Relaxed surfaces of ZnSnO3 (R3c)

Miller indices refer to the conventional cell with roughly a = 5.3 Å, c = 14.0 Å. A slab's termination, or an adsorbate's site, needn't be the most stable one. Unless it was free, the lattice is the bulk crystal's, which may come from another functional.

A (01-15) slab (60 O, 20 Sn and 20 Zn atoms), relaxed in PBEsol with the first 38 atoms held:
100
Lattice="9.3174 0 0 -2.9899 10.1238 0 0 0 26.225" pbc="T T F"
O 1.682 1.367 10.975
O 0.187 6.429 10.975
Zn 7.027 2.075 11.226
Zn 5.532 7.137 11.226
Sn 3.723 1.1 11.437
Sn 2.228 6.161 11.437
O 5.71 0.601 11.479
O 4.215 5.663 11.479
O -0.52 3.394 11.918
O -2.014 8.456 11.918
O 3.824 3.011 12.17
O 2.329 8.072 12.17
Zn 0.874 0.258 12.421
Zn -0.621 5.32 12.421
Sn 5.392 4.344 12.632
Sn 3.897 9.406 12.632
O 8.284 0.781 12.674
O 6.789 5.842 12.674
O 3.076 0.113 13.112
O 1.582 5.175 13.112
O 6.515 2.794 13.364
O 5.02 7.856 13.364
Zn 2.543 3.503 13.615
Zn 1.048 8.564 13.615
Sn 8.556 2.527 13.826
Sn 7.061 7.589 13.826
O 1.226 2.028 13.868
O -0.269 7.09 13.868
O 4.313 4.821 14.307
O 2.818 9.883 14.307
O -0.661 4.438 14.559
O -2.156 9.5 14.559
Zn 5.706 1.685 14.81
Zn 4.211 6.747 14.81
Sn 2.402 0.709 15.021
Sn 0.907 5.771 15.021
O 3.799 2.208 15.063
O 2.305 7.27 15.063
O 3.601 0.798 7.06
O 1.95 5.855 7.062
O 7.433 5.698 7.253
O 6.542 2.856 7.728
Zn 0.185 5.846 7.847
Zn 6.982 7.508 7.77
O 4.951 7.931 7.817
Zn 8.416 2.538 7.941
Sn 5.106 1.495 8.021
Sn 3.497 6.508 8.005
Zn 2.068 0.699 8.161
O 0.957 2.266 8.229
O -0.351 7.654 8.313
O 4.672 4.958 8.524
O 3.19 9.997 8.534
O -2.242 9.401 8.684
Sn 6.705 4.787 8.912
O -0.607 4.24 9.064
Sn 5.129 9.675 9.067
O 4.076 2.05 9.623
O 2.643 7.141 9.673
O 8.24 1.483 9.79
O 6.789 6.68 9.831
Zn 2.278 8.981 10.02
Zn 3.914 3.944 10.055
Sn 0.646 2.939 10.19
Sn -0.866 7.947 10.216
O 0.45 9.506 10.32
O 2.044 4.386 10.353
O 6.118 3.793 10.691
O 4.639 8.817 10.792
O 7.856 1.48 15.485
Zn 5.564 9.802 15.489
O 6.327 6.676 15.553
Zn 7.208 4.991 15.723
O 1.995 4.248 15.807
O 0.509 9.423 15.936
Sn 4.066 3.95 16.228
Sn 2.538 8.963 16.307
O 6.15 3.472 16.407
O 4.526 8.546 16.395
O -0.328 6.291 16.581
O 1.266 1.316 16.655
O 4.131 5.828 16.902
O 5.665 0.81 17.203
Sn 7.345 2.043 17.367
Zn -0.166 8.248 17.419
Zn 1.494 3.283 17.471
Sn 5.636 7.064 17.659
O -2.13 8.459 17.698
O -0.512 3.408 17.771
O 3.406 2.976 17.873
O 1.71 8.028 17.876
Zn 3.926 1.16 18.038
Sn 0.854 0.236 18.29
Sn -0.473 5.345 18.348
O 6.944 5.675 18.521
Zn 2.798 6.508 18.539
O 8.301 0.744 18.586
O 1.404 5.128 18.827
O 2.693 0.025 18.92
O 4.418 7.271 19.163
